Relaxed structures from a DFT study of Mn at the coincidence interface of Ru(0001) with β-Si3N4(0001)

They can include metastable forms and reference structures, such as a clean host or a free molecule. Learned potentials proposed many of the starting structures, and made any amorphous part.

A periodic cell (MnN96Ru149Si72, net moment 2 μB), relaxed in r2SCAN with the first 67 atoms held:
318
Lattice="13.5215 0 0 -6.7608 11.71 0 0 0 24.551" pbc="T T T"
Ru 2.24 0.791 0.638
Ru 4.955 5.45 0.638
Ru -3.128 5.488 0.618
Ru -0.438 5.472 0.638
Ru 6.314 7.772 0.618
Ru -3.189 10.163 0.618
Ru 4.944 0.763 0.735
Ru -0.457 0.888 0.662
Ru -1.814 3.144 0.735
Ru 6.22 3.066 0.662
Ru 9.002 3.11 0.68
Ru 7.588 5.405 0.707
Ru -1.715 7.775 0.707
Ru 0.995 7.759 0.662
Ru 3.627 7.806 0.735
Ru -0.434 10.147 0.68
Ru -5.877 10.243 0.707
Ru 4.95 10.166 0.68
Ru 7.614 0.785 0.839
Ru 10.392 0.82 0.839
Ru 3.578 3.05 0.823
Ru 0.849 3.183 0.823
Ru 2.329 5.48 0.823
Ru -4.508 7.808 0.788
Ru 2.273 10.108 0.839
N 11.282 1.07 21.818
N 2.063 1.39 21.819
N 6.953 1.432 21.818
N 4.525 4.998 21.819
N 0.169 5.326 21.819
N 8.827 5.316 21.804
N -2.257 8.893 21.804
N 2.044 9.211 21.818
N 6.948 9.215 21.804
Si 9.543 3.704 21.879
Si -1.563 5.524 21.944
Si 5.563 6.399 21.944
Si 5.194 9.401 21.879
Si -1.219 10.318 21.879
Si -4.003 11.5 21.944
N 4.497 0.027 22.009
Si 5.221 1.648 21.953
Si -1.186 2.462 21.953
N -2.228 3.9 22.009
Si 2.723 7.603 21.953
N 4.488 7.787 22.009
N 9.013 0.001 23.216
Si 10.805 0.17 23.215
Si 7.971 1.469 23.215
N 8.974 2.833 23.203
N 2.252 3.904 23.213
Si 8.375 6.158 23.232
N -4.508 7.808 23.184
Si -2.761 8.08 23.232
Si 7.904 9.185 23.232
Si 1.502 10.075 23.215
N -0.181 10.261 23.203
N 4.724 10.329 23.203
Si 1.597 2.174 23.281
Si 4.079 4.202 23.281
Si 1.082 5.337 23.281
N -0.166 2.264 23.372
N 4.882 2.631 23.372
N -2.109 6.414 23.38
N 6.606 6.427 23.38
N 2.041 6.818 23.372
N -4.501 10.583 23.38
Ru 10.343 3.921 2.738
Ru 4.987 8.603 2.737
Ru -1.802 10.901 2.736
Ru 0.916 1.543 2.789
Ru 3.598 1.51 2.803
Ru 6.292 1.57 2.789
Ru 11.737 1.579 2.786
Ru -0.492 3.94 2.805
Ru 2.257 3.905 2.82
Ru 4.969 3.925 2.781
Ru 7.653 3.891 2.763
Ru -1.824 6.235 2.845
Ru 0.88 6.246 2.779
Ru 9.014 6.203 2.758
Ru 3.659 6.265 2.809
Ru 6.315 6.271 2.843
Ru -3.114 8.608 2.757
Ru -0.429 8.588 2.763
Ru 2.261 8.567 2.787
Ru 7.626 8.615 2.758
Ru -4.487 10.916 2.841
Ru 6.303 10.947 2.763
Ru 8.996 1.583 2.865
Ru 0.897 10.903 2.863
Ru 3.636 10.94 2.863
Ru -0.451 0.782 4.927
Ru 2.253 0.776 4.911
Ru 4.966 0.771 4.934
Ru 7.65 0.779 4.934
Ru 10.372 0.795 4.933
Ru 0.89 3.117 4.92
Ru 3.62 3.116 4.934
Ru 6.313 3.121 4.927
Ru 9.018 3.144 4.925
Ru 11.712 3.121 4.946
Ru -0.452 5.47 4.91
Ru 2.256 5.481 4.928
Ru 4.965 5.464 4.912
Ru 7.668 5.457 4.907
Ru 10.359 5.453 4.924
Ru -4.506 7.807 4.906
Ru -1.797 7.815 4.902
Ru 0.906 7.806 4.927
Ru 3.612 7.817 4.934
Ru 6.307 7.82 4.922
Ru -3.139 10.144 4.915
Ru -0.468 10.142 4.924
Ru 2.265 10.137 4.933
Ru 4.975 10.134 4.925
Ru 7.652 10.15 4.914
Ru 2.262 3.905 7.043
Ru 9.025 6.263 7.047
Ru -3.164 8.583 7.044
Ru 0.908 1.569 7.103
Ru 3.62 1.584 7.08
Ru 6.321 1.584 7.091
Ru 9.028 1.563 7.092
Ru 11.74 1.555 7.082
Ru -0.435 3.893 7.086
Ru 4.96 3.901 7.093
Ru 7.678 3.902 7.07
Ru 10.383 3.886 7.08
Ru 0.914 6.246 7.094
Ru 3.594 6.241 7.093
Ru 6.324 6.242 7.081
Ru -1.795 6.255 7.082
Ru -0.448 8.597 7.066
Ru 2.241 8.581 7.088
Ru 4.949 8.591 7.074
Ru 7.679 8.577 7.05
Ru -4.507 10.925 7.073
Ru -1.79 10.943 7.071
Ru 0.904 10.936 7.086
Ru 3.61 10.928 7.093
Ru 6.308 10.925 7.067
Ru 2.263 0.806 9.145
Ru -3.146 10.131 9.14
Ru -0.398 0.747 9.245
Ru 7.676 0.796 9.218
Ru 10.386 0.774 9.22
Ru 4.968 0.852 9.212
Ru -1.724 3.076 9.225
Ru 0.912 3.088 9.232
Ru 9.023 3.11 9.216
Ru 6.337 3.161 9.247
Ru -0.423 5.454 9.161
Ru 4.946 5.452 9.162
Ru 7.732 5.456 9.155
Ru 10.358 5.469 9.15
Ru -4.5 7.805 9.234
Ru 0.865 7.806 9.246
Ru 3.546 7.775 9.211
Ru 6.328 7.813 9.152
Ru -1.823 7.864 9.153
Ru 2.243 10.144 9.213
Ru 7.628 10.099 9.154
Ru -0.442 10.158 9.209
Ru 4.95 10.154 9.213
Ru 3.636 3.135 9.264
Ru 2.227 5.483 9.264
Ru -1.827 6.273 11.109
Ru 6.369 6.262 11.115
Ru -4.513 10.879 11.107
Ru 10.505 3.91 11.222
Ru 4.906 8.472 11.217
Ru -1.875 11.036 11.217
Ru 11.741 1.417 11.293
Ru 9.053 1.504 11.272
Ru 6.428 1.639 11.286
Ru 3.597 1.653 11.348
Ru 2.262 3.906 11.252
Ru 7.696 4.004 11.334
Ru 9.049 6.189 11.308
Ru -3.117 8.646 11.306
Ru -0.546 8.566 11.322
Ru 7.609 8.589 11.313
Ru 2.129 8.653 11.285
Ru 6.364 10.825 11.326
Ru 3.553 10.932 11.264
Ru 0.94 10.975 11.262
Ru -0.326 3.888 11.4
Ru 4.979 3.994 11.356
Ru 0.828 6.222 11.357
Ru 3.547 6.155 11.379
Mn 0.981 1.471 11.548
N 2.076 1.389 13.249
N 4.502 5.033 13.223
N 0.148 5.291 13.22
N 8.659 5.292 13.224
N -2.162 8.778 13.228
N 6.996 9.374 13.225
N 11.302 1.223 13.326
N 6.811 1.386 13.324
Si 5.104 1.562 13.33
Si -1.232 2.629 13.341
Si 9.365 3.727 13.309
Si -1.588 5.595 13.284
Si 5.624 6.388 13.282
Si 2.859 7.556 13.327
N 2.151 9.122 13.321
Si 5.285 9.541 13.313
Si -1.165 10.173 13.311
Si -4.06 11.459 13.284
N 11.125 3.989 13.364
N 4.628 7.886 13.357
N -2.264 11.578 13.353
N 2.247 3.907 14.528
N 9.008 0.005 14.552
Si 10.759 0.262 14.63
Si 7.911 1.393 14.628
Si 1.557 2.3 14.637
Si 3.983 4.121 14.62
Si 1.197 5.304 14.619
Si 8.272 6.211 14.639
N 9.006 7.812 14.577
Si -2.761 7.978 14.64
Si 7.988 9.25 14.639
Si 1.593 10.071 14.625
N -0.188 2.529 14.733
N 4.663 2.499 14.726
N 8.926 2.835 14.709
N -2.048 6.399 14.745
N 6.549 6.386 14.745
N 2.262 6.705 14.722
N -0.165 10.233 14.706
N 4.738 10.371 14.712
N -4.517 10.651 14.747
N 4.512 0.007 16.111
N 11.261 1.062 16.118
N 2.014 1.434 16.107
N 6.966 1.428 16.115
Si 5.216 1.628 16.143
Si -1.214 2.479 16.15
Si 9.491 3.716 16.118
N 11.256 3.9 16.114
N 4.504 4.945 16.099
N 0.222 5.346 16.098
N 8.776 5.334 16.09
Si -1.54 5.514 16.144
Si 5.531 6.386 16.145
Si 2.738 7.619 16.141
N 4.494 7.82 16.111
N -2.251 8.85 16.092
N 2.034 9.234 16.113
N 6.978 9.251 16.091
Si 5.219 9.44 16.119
Si -1.208 10.279 16.118
Si -4.009 11.534 16.145
N 9.009 0.003 17.531
Si 10.766 0.197 17.541
Si 7.963 1.428 17.539
Si 1.533 2.291 17.545
N 2.248 3.907 17.524
Si 4.005 4.096 17.539
Si 1.206 5.334 17.538
Si 8.292 6.195 17.528
N 9.01 7.81 17.519
Si -2.754 7.997 17.529
Si 7.969 9.239 17.528
Si 1.538 10.094 17.538
N -0.226 2.464 17.586
N 4.736 2.487 17.582
N 8.991 2.87 17.554
N -2.02 6.385 17.579
N 6.528 6.365 17.578
N 2.235 6.771 17.58
N -0.225 10.265 17.554
N 4.74 10.296 17.556
N -4.523 10.681 17.579
N 4.501 0.005 19.029
N 11.283 1.038 18.983
N 2.013 1.425 18.986
N 6.978 1.453 18.982
Si 5.217 1.623 19.027
Si -1.213 2.479 19.03
Si 9.509 3.717 18.989
N -2.255 3.907 19.03
N 4.517 4.942 18.983
N 8.772 5.328 18.966
N 0.219 5.352 18.983
Si -1.541 5.522 19.023
Si 5.545 6.381 19.023
Si 2.744 7.617 19.026
N 4.503 7.806 19.029
N -2.243 8.844 18.968
N 2.01 9.226 18.98
N 6.981 9.256 18.968
Si 5.218 9.423 18.99
Si -1.216 10.288 18.989
Si -4.015 11.525 19.023
N 9.012 0.002 20.44
Si 10.774 0.182 20.409
Si 7.974 1.438 20.408
Si 1.537 2.288 20.42
N 9.016 2.868 20.419
N 2.251 3.906 20.442
Si 4.009 4.096 20.419
Si 1.207 5.333 20.418
Si 8.295 6.196 20.397
N -4.51 7.808 20.417
Si -2.755 7.994 20.397
Si 7.974 9.236 20.397
Si 1.526 10.094 20.408
N -0.233 10.282 20.419
N 4.731 10.275 20.421
N -0.218 2.465 20.472
N 4.734 2.487 20.471
N -2.031 6.383 20.467
N 6.538 6.375 20.466
N 2.238 6.765 20.47
N -4.514 10.667 20.467

A periodic cell (MnN96Ru149Si72, net moment 1.7 μB), relaxed in r2SCAN with the first 67 atoms held:
318
Lattice="13.5215 0 0 -6.7608 11.71 0 0 0 24.551" pbc="T T T"
Ru 2.24 0.791 0.638
Ru 4.955 5.45 0.638
Ru -3.128 5.488 0.618
Ru -0.438 5.472 0.638
Ru 6.314 7.772 0.618
Ru -3.189 10.163 0.618
Ru 4.944 0.763 0.735
Ru -0.457 0.888 0.662
Ru -1.814 3.144 0.735
Ru 6.22 3.066 0.662
Ru 9.002 3.11 0.68
Ru 7.588 5.405 0.707
Ru -1.715 7.775 0.707
Ru 0.995 7.759 0.662
Ru 3.627 7.806 0.735
Ru -0.434 10.147 0.68
Ru -5.877 10.243 0.707
Ru 4.95 10.166 0.68
Ru 7.614 0.785 0.839
Ru 10.392 0.82 0.839
Ru 3.578 3.05 0.823
Ru 0.849 3.183 0.823
Ru 2.329 5.48 0.823
Ru -4.508 7.808 0.788
Ru 2.273 10.108 0.839
N 11.282 1.07 21.818
N 2.063 1.39 21.819
N 6.953 1.432 21.818
N 4.525 4.998 21.819
N 0.169 5.326 21.819
N 8.827 5.316 21.804
N -2.257 8.893 21.804
N 2.044 9.211 21.818
N 6.948 9.215 21.804
Si 9.543 3.704 21.879
Si -1.563 5.524 21.944
Si 5.563 6.399 21.944
Si 5.194 9.401 21.879
Si -1.219 10.318 21.879
Si -4.003 11.5 21.944
N 4.497 0.027 22.009
Si 5.221 1.648 21.953
Si -1.186 2.462 21.953
N -2.228 3.9 22.009
Si 2.723 7.603 21.953
N 4.488 7.787 22.009
N 9.013 0.001 23.216
Si 10.805 0.17 23.215
Si 7.971 1.469 23.215
N 8.974 2.833 23.203
N 2.252 3.904 23.213
Si 8.375 6.158 23.232
N -4.508 7.808 23.184
Si -2.761 8.08 23.232
Si 7.904 9.185 23.232
Si 1.502 10.075 23.215
N -0.181 10.261 23.203
N 4.724 10.329 23.203
Si 1.597 2.174 23.281
Si 4.079 4.202 23.281
Si 1.082 5.337 23.281
N -0.166 2.264 23.372
N 4.882 2.631 23.372
N -2.109 6.414 23.38
N 6.606 6.427 23.38
N 2.041 6.818 23.372
N -4.501 10.583 23.38
Ru 10.341 3.92 2.738
Ru 4.985 8.602 2.737
Ru -1.804 10.9 2.737
Ru 0.915 1.542 2.779
Ru 3.596 1.508 2.808
Ru 6.29 1.571 2.789
Ru 11.735 1.578 2.789
Ru -0.493 3.938 2.808
Ru 2.253 3.904 2.821
Ru 4.968 3.925 2.781
Ru 7.651 3.889 2.763
Ru -1.827 6.235 2.845
Ru 0.878 6.245 2.78
Ru 9.012 6.202 2.758
Ru 3.657 6.264 2.808
Ru 6.313 6.27 2.849
Ru -3.116 8.608 2.758
Ru -0.432 8.587 2.764
Ru 2.259 8.567 2.788
Ru 7.625 8.613 2.757
Ru -4.487 10.916 2.845
Ru 6.301 10.947 2.765
Ru 8.994 1.582 2.865
Ru 0.895 10.902 2.865
Ru 3.634 10.94 2.864
Ru 2.249 0.776 4.91
Ru 4.96 0.771 4.937
Ru 7.646 0.778 4.936
Ru 10.368 0.793 4.935
Ru 13.066 0.78 4.928
Ru 0.887 3.115 4.926
Ru 3.615 3.113 4.929
Ru 6.309 3.12 4.935
Ru 9.014 3.141 4.926
Ru 11.706 3.121 4.938
Ru -0.455 5.468 4.91
Ru 2.251 5.478 4.928
Ru 4.962 5.463 4.913
Ru 7.662 5.456 4.907
Ru 10.355 5.452 4.925
Ru -1.802 7.815 4.906
Ru 0.901 7.805 4.928
Ru 3.608 7.814 4.942
Ru 6.302 7.817 4.92
Ru 9.012 7.805 4.913
Ru -3.145 10.145 4.923
Ru -0.472 10.139 4.926
Ru 2.261 10.135 4.935
Ru 4.972 10.135 4.926
Ru 7.65 10.148 4.907
Ru 2.252 3.904 7.047
Ru 9.017 6.263 7.043
Ru 7.674 8.573 7.043
Ru 11.736 1.547 7.093
Ru 0.9 1.565 7.093
Ru 3.608 1.581 7.096
Ru 6.314 1.585 7.097
Ru 9.021 1.563 7.094
Ru -0.437 3.889 7.094
Ru 4.956 3.898 7.088
Ru 7.67 3.9 7.067
Ru 10.372 3.885 7.077
Ru 0.905 6.243 7.092
Ru 3.587 6.244 7.088
Ru 6.314 6.24 7.09
Ru -1.802 6.253 7.082
Ru -3.173 8.584 7.053
Ru -0.453 8.597 7.067
Ru 2.236 8.578 7.095
Ru 4.941 8.588 7.073
Ru -4.514 10.927 7.084
Ru -1.794 10.944 7.073
Ru 0.898 10.934 7.089
Ru 3.605 10.924 7.094
Ru 6.302 10.922 7.072
Ru 10.348 5.465 9.15
Ru 2.25 0.802 9.165
Ru 7.666 0.793 9.219
Ru 10.375 0.768 9.224
Ru 4.963 0.853 9.214
Ru -1.745 3.077 9.212
Ru 9.013 3.114 9.216
Ru -0.434 5.455 9.164
Ru 4.944 5.456 9.166
Ru 7.706 5.469 9.167
Ru 0.856 7.802 9.247
Ru 3.541 7.768 9.22
Ru 6.323 7.798 9.152
Ru 9.009 7.802 9.241
Ru -1.827 7.865 9.153
Ru -3.154 10.134 9.152
Ru 2.238 10.142 9.219
Ru 4.948 10.143 9.218
Ru 7.622 10.091 9.157
Ru -0.444 10.156 9.21
Ru -0.429 0.741 9.25
Ru 0.899 3.087 9.263
Ru 3.633 3.14 9.263
Ru 6.325 3.168 9.255
Ru 2.222 5.478 9.264
Ru -1.849 6.28 11.112
Mn 6.396 6.275 11.115
Ru -4.518 10.875 11.115
Ru 10.502 3.908 11.22
Ru 4.906 8.444 11.219
Ru -1.871 11.038 11.219
Ru 11.728 1.416 11.291
Ru 9.04 1.508 11.271
Ru 6.431 1.643 11.287
Ru 2.248 3.898 11.257
Ru 7.686 4.014 11.336
Ru 9.057 6.196 11.313
Ru -3.116 8.639 11.314
Ru -0.549 8.573 11.324
Ru 2.125 8.646 11.289
Ru 7.608 8.585 11.313
Ru 6.382 10.848 11.333
Ru 3.546 10.926 11.273
Ru 0.93 10.975 11.267
Ru 0.972 1.504 11.357
Ru 3.572 1.663 11.38
Ru -0.347 3.894 11.383
Ru 4.976 3.991 11.351
Ru 0.824 6.214 11.354
Ru 3.532 6.164 11.377
N 2.103 1.394 13.222
N 4.522 5.043 13.209
N 0.153 5.297 13.222
N 8.654 5.29 13.217
N -2.149 8.773 13.227
N 7.007 9.369 13.225
N 11.314 1.22 13.325
N 6.823 1.388 13.321
Si 5.114 1.555 13.328
Si -1.211 2.618 13.33
Si 9.375 3.729 13.307
Si -1.58 5.594 13.282
Si 5.64 6.401 13.271
Si 2.871 7.559 13.329
N 2.166 9.127 13.321
Si 5.299 9.544 13.305
Si -1.149 10.168 13.311
Si -4.045 11.455 13.282
N 11.138 3.984 13.357
N 4.639 7.891 13.357
N -2.249 11.569 13.357
N 2.261 3.912 14.512
N 9.018 0.007 14.552
Si 10.769 0.262 14.627
Si 7.921 1.395 14.627
Si 1.573 2.302 14.617
Si 3.998 4.126 14.609
Si 1.206 5.307 14.616
Si 8.279 6.211 14.638
N -4.505 7.811 14.576
Si -2.751 7.977 14.64
Si 7.997 9.249 14.638
Si 1.603 10.072 14.627
N -0.173 2.527 14.724
N 4.675 2.501 14.72
N 8.935 2.836 14.706
N -2.042 6.396 14.745
N 6.559 6.392 14.742
N 2.271 6.708 14.723
N -0.153 10.231 14.708
N 4.749 10.372 14.706
N -4.51 10.653 14.745
N 4.52 0.009 16.109
N 11.271 1.062 16.115
N 2.025 1.438 16.096
N 6.975 1.429 16.113
Si 5.224 1.63 16.14
Si -1.202 2.478 16.143
Si 9.501 3.715 16.116
N 11.267 3.898 16.11
N 4.514 4.946 16.092
N 0.231 5.345 16.095
N 8.784 5.333 16.088
Si -1.531 5.513 16.143
Si 5.539 6.388 16.14
Si 2.746 7.62 16.142
N 4.502 7.822 16.11
N -2.243 8.851 16.091
N 2.043 9.235 16.114
N 6.986 9.252 16.09
Si 5.228 9.442 16.115
Si -1.2 10.28 16.117
Si -4.001 11.537 16.143
N 9.016 0.004 17.53
Si 10.773 0.199 17.538
Si 7.969 1.429 17.538
Si 1.541 2.292 17.538
N 2.255 3.908 17.518
Si 4.012 4.098 17.534
Si 1.213 5.335 17.537
Si 8.298 6.195 17.527
N -4.506 7.811 17.518
Si -2.748 7.997 17.528
Si 7.975 9.241 17.527
Si 1.544 10.096 17.539
N -0.218 2.463 17.582
N 4.743 2.489 17.579
N 8.998 2.87 17.552
N -2.013 6.385 17.577
N 6.534 6.366 17.576
N 2.241 6.772 17.58
N -0.218 10.266 17.554
N 4.746 10.297 17.553
N -4.517 10.683 17.576
N 4.505 0.006 19.028
N 11.288 1.039 18.982
N 2.018 1.426 18.982
N 6.982 1.454 18.98
Si 5.221 1.624 19.025
Si -1.207 2.479 19.026
Si 9.514 3.718 18.988
N -2.25 3.907 19.028
N 4.521 4.943 18.981
N 8.777 5.328 18.966
N 0.224 5.352 18.981
Si -1.537 5.523 19.022
Si 5.549 6.381 19.021
Si 2.748 7.618 19.026
N 4.507 7.807 19.028
N -2.239 8.845 18.967
N 2.014 9.227 18.981
N 6.985 9.257 18.966
Si 5.222 9.424 18.988
Si -1.212 10.288 18.989
Si -4.011 11.526 19.022
N 9.014 0.002 20.439
Si 10.777 0.182 20.407
Si 7.976 1.439 20.407
Si 1.539 2.288 20.418
N 9.018 2.869 20.419
N 2.253 3.906 20.44
Si 4.012 4.096 20.416
Si 1.209 5.333 20.418
Si 8.297 6.196 20.397
N -4.508 7.809 20.417
Si -2.752 7.994 20.396
Si 7.976 9.236 20.397
Si 1.528 10.095 20.408
N -0.231 10.283 20.42
N 4.733 10.275 20.419
N -0.216 2.464 20.471
N 4.737 2.488 20.47
N -2.029 6.383 20.466
N 6.54 6.375 20.466
N 2.24 6.765 20.47
N -4.512 10.668 20.466

A periodic cell (MnN96Ru150Si72, net moment 4 μB), relaxed in r2SCAN with the first 67 atoms held:
319
Lattice="13.5215 0 0 -6.7608 11.71 0 0 0 24.551" pbc="T T T"
Ru 2.24 0.791 0.638
Ru 4.955 5.45 0.638
Ru -3.128 5.488 0.618
Ru -0.438 5.472 0.638
Ru 6.314 7.772 0.618
Ru -3.189 10.163 0.618
Ru 4.944 0.763 0.735
Ru -0.457 0.888 0.662
Ru -1.814 3.144 0.735
Ru 6.22 3.066 0.662
Ru 9.002 3.11 0.68
Ru 7.588 5.405 0.707
Ru -1.715 7.775 0.707
Ru 0.995 7.759 0.662
Ru 3.627 7.806 0.735
Ru -0.434 10.147 0.68
Ru -5.877 10.243 0.707
Ru 4.95 10.166 0.68
Ru 7.614 0.785 0.839
Ru 10.392 0.82 0.839
Ru 3.578 3.05 0.823
Ru 0.849 3.183 0.823
Ru 2.329 5.48 0.823
Ru -4.508 7.808 0.788
Ru 2.273 10.108 0.839
N 11.282 1.07 21.818
N 2.063 1.39 21.819
N 6.953 1.432 21.818
N 4.525 4.998 21.819
N 0.169 5.326 21.819
N 8.827 5.316 21.804
N -2.257 8.893 21.804
N 2.044 9.211 21.818
N 6.948 9.215 21.804
Si 9.543 3.704 21.879
Si -1.563 5.524 21.944
Si 5.563 6.399 21.944
Si 5.194 9.401 21.879
Si -1.219 10.318 21.879
Si -4.003 11.5 21.944
N 4.497 0.027 22.009
Si 5.221 1.648 21.953
Si -1.186 2.462 21.953
N -2.228 3.9 22.009
Si 2.723 7.603 21.953
N 4.488 7.787 22.009
N 9.013 0.001 23.216
Si 10.805 0.17 23.215
Si 7.971 1.469 23.215
N 8.974 2.833 23.203
N 2.252 3.904 23.213
Si 8.375 6.158 23.232
N -4.508 7.808 23.184
Si -2.761 8.08 23.232
Si 7.904 9.185 23.232
Si 1.502 10.075 23.215
N -0.181 10.261 23.203
N 4.724 10.329 23.203
Si 1.597 2.174 23.281
Si 4.079 4.202 23.281
Si 1.082 5.337 23.281
N -0.166 2.264 23.372
N 4.882 2.631 23.372
N -2.109 6.414 23.38
N 6.606 6.427 23.38
N 2.041 6.818 23.372
N -4.501 10.583 23.38
Ru 10.342 3.923 2.735
Ru 4.987 8.603 2.733
Ru -1.802 10.902 2.735
Ru 0.916 1.543 2.776
Ru 3.597 1.509 2.801
Ru 6.291 1.571 2.785
Ru 11.736 1.58 2.785
Ru -0.493 3.942 2.805
Ru 2.255 3.907 2.818
Ru 4.969 3.928 2.778
Ru 7.653 3.892 2.76
Ru -1.825 6.237 2.842
Ru 0.879 6.247 2.778
Ru 9.014 6.204 2.756
Ru 3.659 6.265 2.805
Ru 6.315 6.271 2.839
Ru -3.115 8.608 2.754
Ru -0.43 8.588 2.761
Ru 2.259 8.568 2.783
Ru 7.626 8.614 2.754
Ru -4.486 10.918 2.839
Ru 6.302 10.95 2.76
Ru 8.995 1.586 2.86
Ru 0.896 10.903 2.86
Ru 3.635 10.941 2.859
Ru -0.453 0.786 4.921
Ru 2.251 0.779 4.905
Ru 4.964 0.773 4.929
Ru 7.648 0.781 4.926
Ru 10.371 0.799 4.925
Ru 0.888 3.12 4.916
Ru 3.621 3.118 4.919
Ru 6.312 3.124 4.918
Ru 9.017 3.147 4.92
Ru 11.709 3.126 4.931
Ru -0.452 5.472 4.907
Ru 2.255 5.482 4.924
Ru 4.965 5.466 4.907
Ru 7.668 5.46 4.903
Ru 10.358 5.456 4.922
Ru -4.505 7.809 4.902
Ru -1.799 7.817 4.901
Ru 0.904 7.808 4.923
Ru 3.61 7.818 4.928
Ru 6.306 7.821 4.913
Ru -3.14 10.146 4.909
Ru -0.469 10.142 4.919
Ru 2.261 10.137 4.926
Ru 4.974 10.136 4.918
Ru 7.653 10.15 4.901
Ru 2.255 3.909 7.041
Ru 9.023 6.268 7.045
Ru -3.167 8.587 7.044
Ru 7.677 8.576 7.037
Ru 0.906 1.577 7.079
Ru 3.613 1.583 7.074
Ru 6.322 1.591 7.078
Ru 9.024 1.57 7.08
Ru 11.738 1.56 7.079
Ru -0.434 3.897 7.088
Ru 4.963 3.909 7.078
Ru 7.675 3.908 7.062
Ru 10.379 3.893 7.071
Ru 0.91 6.249 7.086
Ru 3.591 6.243 7.086
Ru 6.323 6.247 7.075
Ru -1.798 6.259 7.079
Ru -0.45 8.598 7.062
Ru 2.237 8.583 7.081
Ru 4.946 8.586 7.063
Ru -4.502 10.933 7.066
Ru -1.792 10.945 7.066
Ru 0.9 10.937 7.073
Ru 3.601 10.937 7.067
Ru 6.309 10.932 7.051
Ru 2.256 0.8 9.149
Ru 6.327 7.825 9.146
Ru -3.153 10.133 9.142
Ru 7.639 10.102 9.12
Ru -0.422 0.762 9.223
Ru 4.974 0.846 9.187
Ru 7.676 0.796 9.196
Ru 10.379 0.779 9.205
Ru -1.739 3.091 9.209
Ru 0.905 3.103 9.248
Ru 3.634 3.148 9.228
Ru 9.022 3.117 9.207
Ru 6.335 3.167 9.239
Ru -0.424 5.458 9.16
Ru 4.946 5.459 9.154
Ru 7.728 5.463 9.152
Ru 10.355 5.474 9.151
Ru -4.506 7.816 9.242
Ru 0.866 7.808 9.244
Ru 3.544 7.779 9.201
Ru -1.825 7.868 9.154
Ru 2.239 10.15 9.199
Ru 4.932 10.144 9.156
Ru -0.44 10.156 9.198
Ru 2.23 5.484 9.258
Ru -1.834 6.282 11.111
Ru 6.363 6.273 11.109
Ru -4.518 10.882 11.116
Ru 2.271 3.892 11.247
Ru 10.503 3.914 11.227
Ru 4.907 8.489 11.216
Ru 3.559 10.94 11.236
Ru 6.325 10.861 11.208
Ru -1.86 11.037 11.207
Ru 11.735 1.434 11.281
Ru 9.047 1.519 11.251
Ru 3.648 1.633 11.25
Ru 6.436 1.635 11.269
Ru 4.967 3.979 11.348
Ru 7.696 4.007 11.325
Ru 9.043 6.196 11.307
Ru -3.11 8.646 11.316
Ru -0.534 8.565 11.313
Ru 7.604 8.627 11.316
Ru 2.139 8.662 11.278
Ru 0.941 10.983 11.251
Ru 1.008 1.529 11.354
Ru -0.318 3.905 11.412
Ru 0.836 6.225 11.356
Ru 3.556 6.159 11.369
N 4.508 5.015 13.223
N 0.142 5.279 13.226
N 8.648 5.275 13.223
N -2.171 8.79 13.245
N 6.818 1.394 13.32
Si 5.114 1.582 13.308
Si -1.202 2.685 13.332
Si 9.355 3.712 13.298
Si -1.593 5.595 13.28
Si 5.629 6.365 13.277
Si 2.846 7.541 13.316
N 2.168 9.118 13.327
N 6.997 9.394 13.324
Si 5.281 9.487 13.306
Si -1.155 10.174 13.299
Si -4.028 11.432 13.293
N -2.258 11.599 13.347
N 11.543 1.133 13.401
N 1.83 1.239 13.375
N 11.112 3.984 13.383
N 4.619 7.853 13.363
Mn -0.033 0.101 13.531
N 9.02 0.008 14.542
N 2.253 3.894 14.527
Si 7.91 1.393 14.622
Si 3.989 4.114 14.619
Si 1.195 5.297 14.619
Si 8.272 6.186 14.639
N 9.022 7.779 14.597
Si -2.748 7.97 14.648
Si 1.595 10.064 14.618
Si 10.752 0.263 14.659
Si 1.551 2.309 14.696
N 4.651 2.486 14.722
N 8.948 2.815 14.708
N -2.036 6.394 14.75
N 6.551 6.379 14.746
N 2.259 6.696 14.722
Si 8.008 9.194 14.693
N -0.16 10.237 14.703
N 4.786 10.382 14.716
N -0.188 2.551 14.773
N -4.515 10.625 14.775
N 11.266 1.06 16.138
N 2.015 1.423 16.143
N 6.968 1.425 16.112
Si 5.216 1.62 16.139
Si 9.492 3.709 16.121
N 11.253 3.903 16.13
N 4.505 4.938 16.098
N 0.226 5.337 16.102
N 8.771 5.318 16.094
Si -1.535 5.513 16.149
Si 5.533 6.378 16.144
Si 2.738 7.614 16.137
N 4.496 7.816 16.111
N -2.245 8.844 16.099
N 2.041 9.235 16.11
N 6.987 9.236 16.129
Si 5.231 9.426 16.138
Si -1.202 10.272 16.116
N -2.246 11.708 16.114
Si -1.223 2.492 16.178
Si -4 11.522 16.169
N 9.01 -0.001 17.529
Si 7.963 1.425 17.539
N 2.25 3.903 17.529
Si 4.008 4.091 17.54
Si 1.209 5.333 17.542
Si 8.292 6.187 17.53
N 9.015 7.802 17.528
Si -2.748 7.993 17.536
Si 1.539 10.09 17.538
Si 10.765 0.192 17.558
Si 1.534 2.29 17.573
N -0.225 2.463 17.604
N 4.738 2.482 17.579
N 8.994 2.863 17.556
N -2.015 6.382 17.582
N 6.529 6.361 17.578
N 2.236 6.77 17.579
Si 7.978 9.23 17.559
N -0.221 10.262 17.553
N 4.744 10.293 17.563
N -4.518 10.673 17.599
N 4.504 0.004 19.031
N 11.283 1.036 18.992
N 2.016 1.421 19.003
N 6.979 1.451 18.981
Si 5.219 1.621 19.027
Si -1.214 2.478 19.044
Si 9.508 3.714 18.992
N -2.256 3.905 19.035
N 4.518 4.939 18.983
N 8.772 5.323 18.968
N 0.221 5.35 18.985
Si -1.539 5.52 19.026
Si 5.546 6.377 19.024
Si 2.745 7.616 19.026
N 4.505 7.803 19.028
N -2.239 8.843 18.971
N 2.012 9.225 18.98
N 6.981 9.252 18.984
Si 5.219 9.419 18.999
Si -1.213 10.285 18.991
Si -4.01 11.523 19.037
N 9.011 0 20.438
Si 10.772 0.18 20.416
Si 7.974 1.437 20.409
Si 1.538 2.29 20.43
N 9.016 2.866 20.42
N 2.252 3.906 20.443
Si 4.01 4.095 20.42
Si 1.208 5.333 20.421
Si 8.296 6.194 20.399
N -4.507 7.806 20.419
Si -2.752 7.993 20.401
Si 7.977 9.232 20.407
Si 1.526 10.092 20.409
N -0.232 10.281 20.419
N 4.729 10.274 20.422
N -0.217 2.466 20.477
N 4.735 2.487 20.469
N -2.03 6.382 20.467
N 6.539 6.373 20.465
N 2.239 6.764 20.469
N -4.511 10.663 20.473
